Relaxed surfaces of Hf2ZnN (Cmcm)

Miller indices refer to the conventional cell with roughly a = 3.2 Å, b = 17.1 Å, c = 4.4 Å. A slab's termination, or an adsorbate's site, needn't be the most stable one. Unless it was free, the lattice is the bulk crystal's, which may come from another functional.

A (011) slab (20 Hf, 10 N and 10 Zn atoms), relaxed in r2SCAN:
40
Lattice="3.2271 0 0 0 17.5063 0 0 0 25.9436" pbc="T T F"
Hf 0 4.473 7.537
N 1.614 2.929 7.801
Hf 0 1.582 8.523
Zn 0 9.047 8.659
Zn 1.614 16.678 8.94
Hf 1.614 6.728 9.131
N 0 5.234 9.52
Hf 1.614 13.89 9.652
N 0 12.411 9.784
Hf 1.614 3.72 9.977
Hf 1.614 10.943 10.265
Zn 1.614 0.932 10.794
Zn 0 8.393 11.064
Hf 0 16.05 11.333
Hf 0 5.622 11.72
N 1.614 14.527 11.695
N 1.614 4.099 12.13
Hf 0 13.007 12.068
Hf 0 2.592 12.497
Zn 0 10.248 12.719
Zn 1.614 0.145 13.225
Hf 1.614 7.802 13.447
N 0 6.295 13.813
Hf 1.614 14.893 13.876
Hf 1.614 4.771 14.223
N 0 13.373 14.248
Hf 1.614 11.85 14.611
Zn 1.614 2 14.88
Zn 0 9.461 15.149
Hf 0 16.957 15.678
Hf 0 6.674 15.967
N 1.614 15.489 16.16
Hf 0 14.01 16.291
N 1.614 5.16 16.424
Hf 0 3.666 16.813
Zn 0 11.222 17.004
Zn 1.614 1.347 17.284
Hf 1.614 8.811 17.421
N 0 7.464 18.143
Hf 1.614 5.92 18.406

A (130) slab (32 Hf, 16 N and 16 Zn atoms), relaxed in r2SCAN:
64
Lattice="4.3757 0 0 0 19.5206 0 0 0 26.8632" pbc="T T F"
Zn 1.094 11.145 7.817
Zn 3.282 12.434 8.393
Hf 3.282 9.645 8.509
Hf 3.282 19.384 8.524
N 3.282 7.514 8.779
N 3.282 17.329 8.846
Hf 1.094 7.474 8.979
Hf 1.094 17.26 9.007
N 1.094 5.308 9.432
N 1.094 15.133 9.5
Hf 3.282 15.274 9.58
Hf 3.282 5.523 9.671
Hf 1.094 13.022 10.044
Zn 1.094 0.294 10.173
Hf 1.094 3.241 10.159
Zn 1.094 9.953 10.358
Zn 3.282 1.462 10.865
Zn 3.282 11.109 11.005
Hf 3.282 8.164 11.157
Hf 3.282 17.965 11.197
Hf 1.094 5.92 11.723
Hf 1.094 15.687 11.704
N 3.282 6.02 11.821
N 3.282 15.769 11.757
N 1.094 3.732 12.292
N 1.094 13.5 12.28
Hf 3.282 3.856 12.386
Hf 3.282 13.634 12.372
Hf 1.094 1.557 12.9
Hf 1.094 11.353 12.933
Zn 1.094 8.408 13.065
Zn 1.094 18.108 13.162
Zn 3.282 9.573 13.701
Zn 3.282 19.272 13.799
Hf 3.282 16.328 13.93
Hf 3.282 6.603 13.964
Hf 1.094 4.304 14.477
Hf 1.094 14.046 14.491
N 3.282 4.428 14.571
N 3.282 14.181 14.583
N 1.094 2.139 15.042
Hf 3.282 2.239 15.141
N 1.094 11.911 15.106
Hf 3.282 11.994 15.16
Hf 1.094 9.716 15.666
Hf 1.094 19.517 15.706
Zn 1.094 16.571 15.858
Zn 1.094 6.698 15.998
Zn 3.282 17.728 16.506
Hf 3.282 4.919 16.704
Zn 3.282 7.865 16.69
Hf 3.282 14.658 16.82
Hf 1.094 2.637 17.192
Hf 1.094 12.406 17.283
N 3.282 2.852 17.431
N 3.282 12.547 17.364
Hf 3.282 0.686 17.884
Hf 3.282 10.42 17.856
N 1.094 10.352 18.017
N 1.094 0.645 18.084
Hf 1.094 8.296 18.339
Hf 1.094 18.035 18.354
Zn 1.094 15.246 18.47
Zn 3.282 16.535 19.046
